Relaxed structures: Im-3m Na(110) on P4/mbm Nb3B2(100)

5 cells of Na(110) on 3 of Nb3B2(100), with [1-1-3] along [01-1]; the film is strained by +2.6% and −3.7% in the plane and +0.9% along its normal. The learned potential PET-MAD placed the film on the substrate, for up to three pairs of terminations. DFT then relaxed up to 6 Å on each side of the interface, with the rest of the substrate held and the rest of the film rigid, and the same atoms of each slab alone.

The interface (B24Na20Nb36), relaxed in r2SCAN+rVV10:
80
Lattice="3.289 6.195 0 -6.578 6.195 0 0 0 35.84" pbc="T T F"
Nb -4.934 7.134 6.761
Nb -1.644 7.134 6.761
Nb 1.645 7.134 6.761
B -3.289 5.634 7.253
B -0.001 5.634 7.253
B -3.289 11.829 7.253
Nb -3.288 3.101 7.574
Nb 0.001 3.101 7.574
Nb -3.288 9.296 7.574
B -0.001 0.735 8.438
B -3.29 6.93 8.438
B -0.001 6.93 8.438
Nb -4.933 5.103 8.854
Nb -1.644 5.103 8.854
Nb 1.645 5.103 8.854
Nb -1.643 2.001 9.698
Nb -4.932 8.196 9.698
Nb -1.643 8.196 9.698
B -3.289 3.747 10.142
B 0 3.747 10.142
B -3.289 9.942 10.142
Nb 0 0.007 10.812
Nb -3.289 6.202 10.812
Nb 0 6.202 10.812
B 0 2.443 11.452
B -3.289 8.638 11.452
B 0 8.638 11.452
Nb -1.645 4.204 11.903
Nb 1.645 4.204 11.903
Nb -1.645 10.399 11.903
Nb -4.933 7.302 12.787
Nb -1.644 7.302 12.787
Nb 1.644 7.302 12.787
B -3.292 5.543 13.248
B -0.003 5.543 13.248
B -3.292 11.738 13.249
Nb -3.291 3.099 13.885
Nb -0.001 3.099 13.885
Nb -3.29 9.294 13.886
B -0.001 0.649 14.568
B -3.289 6.844 14.567
B -0.001 6.844 14.568
Nb -4.938 5.113 15.003
Nb -1.648 5.114 15.002
Nb 1.641 5.112 15.004
Nb -1.649 1.978 15.871
Nb -4.938 8.172 15.872
Nb -1.648 8.173 15.875
B -3.293 3.844 16.241
B -0.007 3.844 16.241
B -3.29 10.04 16.246
Nb -0.009 0.038 17.095
Nb -3.3 6.239 17.088
Nb -0.006 6.234 17.096
B -0.008 2.589 17.481
B -3.29 8.788 17.49
B -0.003 8.784 17.481
Nb -1.657 4.147 17.921
Nb 1.633 4.138 17.916
Nb -1.639 10.346 17.926
Na -1.655 7.658 19.541
Na -4.932 7.601 19.64
Na 1.698 7.686 19.571
Na -0.083 4.978 20.709
Na -3.383 10.808 20.735
Na -3.296 4.563 21.097
Na -2.599 8.056 23.15
Na 0.862 7.469 23.211
Na 0.717 3.358 23.42
Na -5.722 5.926 23.529
Na -0.874 2.181 26.229
Na 2.415 4.659 26.229
Na -0.874 5.898 26.229
Na -4.163 7.137 26.229
Na -0.874 9.615 26.229
Na 0.771 3.424 29.211
Na -2.518 4.663 29.211
Na -5.807 5.902 29.211
Na 0.771 7.141 29.211
Na -2.518 8.38 29.211

The strained slab of Im-3m Na(110) alone (Na20), relaxed in r2SCAN+rVV10:
20
Lattice="3.289 6.195 0 -6.578 6.195 0 0 0 22.4" pbc="T T F"
Na -0.955 2.149 6.771
Na 2.336 4.636 6.78
Na -0.955 5.872 6.776
Na -4.234 7.12 6.775
Na -0.946 9.594 6.782
Na 0.699 3.386 9.693
Na -2.581 4.629 9.698
Na -5.863 5.86 9.693
Na 0.707 7.103 9.696
Na -2.581 8.343 9.701
Na -0.946 2.16 12.647
Na 2.343 4.638 12.647
Na -0.946 5.877 12.647
Na -4.235 7.116 12.647
Na -0.946 9.594 12.647
Na 0.699 3.403 15.629
Na -2.59 4.642 15.629
Na -5.879 5.881 15.629
Na 0.699 7.12 15.629
Na -2.59 8.359 15.629

The interface (B24Na20Nb36), relaxed in r2SCAN+rVV10:
80
Lattice="3.289 6.195 0 -6.578 6.195 0 0 0 35.84" pbc="T T F"
Nb -0.001 0.138 6.641
Nb -3.29 6.333 6.641
Nb -0.001 6.333 6.641
B 0 2.314 7.46
B -3.289 8.509 7.46
B 0 8.509 7.46
Nb -1.643 4.157 7.717
Nb 1.646 4.157 7.717
Nb -1.643 10.352 7.717
Nb -4.933 7.239 8.601
Nb -1.644 7.239 8.601
Nb 1.645 7.239 8.601
B -3.29 5.496 8.982
B -0.001 5.496 8.982
B -3.29 11.691 8.982
Nb -3.289 3.108 9.671
Nb 0 3.108 9.671
Nb -3.289 9.303 9.671
B 0 0.637 10.359
B -3.289 6.832 10.359
B 0 6.832 10.359
Nb -4.933 5.087 10.781
Nb -1.644 5.087 10.781
Nb 1.645 5.087 10.781
Nb -1.644 1.992 11.681
Nb -4.933 8.187 11.681
Nb -1.644 8.187 11.681
B -3.289 3.752 12.114
B 0 3.752 12.114
B -3.289 9.947 12.114
Nb 0 0 12.768
Nb -3.289 6.195 12.768
Nb 0 6.195 12.768
B -0.002 2.449 13.418
B -3.291 8.645 13.418
B -0.002 8.643 13.415
Nb -1.641 4.233 13.891
Nb 1.647 4.23 13.893
Nb -1.642 10.427 13.889
Nb -4.929 7.285 14.75
Nb -1.641 7.285 14.747
Nb 1.651 7.284 14.749
B -3.291 5.552 15.275
B -0.002 5.552 15.283
B -3.291 11.746 15.282
Nb -3.288 3.099 15.819
Nb 0.003 3.102 15.834
Nb -3.289 9.298 15.837
B 0.006 0.718 16.512
B -3.291 6.912 16.503
B 0.001 6.914 16.511
Nb -4.929 5.133 17.027
Nb -1.653 5.144 17.042
Nb 1.642 5.142 17.042
Nb -1.633 2.071 17.782
Nb -4.927 8.249 17.811
Nb -1.652 8.259 17.782
B -3.288 3.685 18.02
B 0.005 3.724 18.047
B -3.287 9.902 18.07
Na -0.018 6.372 19.911
Na -3.307 12.097 19.868
Na -3.326 5.235 20.09
Na -0.233 3.145 20.599
Na -3.127 8.768 20.64
Na -1.914 2.173 23.339
Na 1.569 4.762 23.339
Na -1.751 6.02 23.324
Na -5.111 7.234 23.262
Na -1.684 9.859 23.504
Na -0.153 3.576 26.28
Na -3.442 4.815 26.28
Na 3.136 6.054 26.28
Na -0.153 7.293 26.28
Na -3.442 8.532 26.28
Na -1.797 2.341 29.262
Na 1.491 4.819 29.262
Na -1.797 6.058 29.262
Na -5.087 7.297 29.262
Na -1.797 9.775 29.262

The interface (B24Na20Nb36), relaxed in r2SCAN+rVV10:
80
Lattice="3.289 6.195 0 -6.578 6.195 0 0 0 35.84" pbc="T T F"
B -0.005 2.503 6.701
B -3.294 8.698 6.701
B -0.005 8.698 6.701
Nb -1.647 4.107 6.937
Nb 1.642 4.107 6.937
Nb -1.647 10.302 6.937
Nb -4.936 7.259 7.7
Nb -1.647 7.259 7.7
Nb 1.642 7.259 7.7
B -3.29 5.501 8.23
B -0.001 5.501 8.23
B -3.29 11.696 8.23
Nb 0 3.086 8.901
Nb -3.289 9.281 8.901
Nb 0 9.281 8.901
B -0.001 0.643 9.477
B -3.29 6.838 9.477
B -0.001 6.838 9.477
Nb -4.933 5.101 9.978
Nb -1.644 5.101 9.978
Nb 1.645 5.101 9.978
Nb -1.644 1.97 10.833
Nb -4.933 8.165 10.833
Nb -1.644 8.165 10.833
B -3.288 3.756 11.322
B 0.001 3.756 11.322
B -3.288 9.951 11.322
Nb 0 0 11.941
Nb -3.289 6.195 11.941
Nb 0 6.195 11.941
B 0 2.443 12.595
B -3.289 8.639 12.595
B 0 8.639 12.595
Nb -1.644 4.201 13.056
Nb 1.646 4.201 13.06
Nb -1.645 10.399 13.057
Nb -4.932 7.29 13.925
Nb -1.646 7.291 13.92
Nb 1.642 7.287 13.919
B -3.293 5.535 14.387
B 0.005 5.531 14.382
B -3.287 11.722 14.396
Nb -3.293 9.266 15.05
Nb -0.003 9.27 15.042
Nb 0.005 3.063 15.051
B 0 0.66 15.716
B -0.005 6.847 15.714
B -3.289 6.856 15.729
Nb -1.644 5.113 16.136
Nb -4.944 5.134 16.166
Nb 1.643 5.119 16.179
Nb -1.653 1.965 16.948
Nb -1.641 8.189 16.934
Nb -4.923 8.148 17
B 0 3.845 17.315
B -3.307 3.88 17.326
B -3.281 10.066 17.331
Nb -0.076 0.106 18.102
Nb -3.094 6.153 18.155
Nb -0.122 6.251 18.159
Na -1.633 3.609 19.552
Na 1.622 3.82 19.598
Na -1.678 9.755 19.635
Na -4.88 6.965 20.853
Na 1.546 7.048 21.137
Na -1.538 6.424 21.397
Na -3.474 3.842 23.114
Na 0.053 3.467 23.162
Na -3.312 11.639 23.433
Na -3.369 8.101 23.621
Na -1.739 1.872 26.25
Na 1.55 4.35 26.25
Na -1.739 5.589 26.25
Na -5.028 6.828 26.25
Na -1.739 9.306 26.25
Na -0.095 3.115 29.232
Na -3.384 4.354 29.232
Na -0.095 6.832 29.232
Na -3.384 8.071 29.232
Na -3.384 11.788 29.232
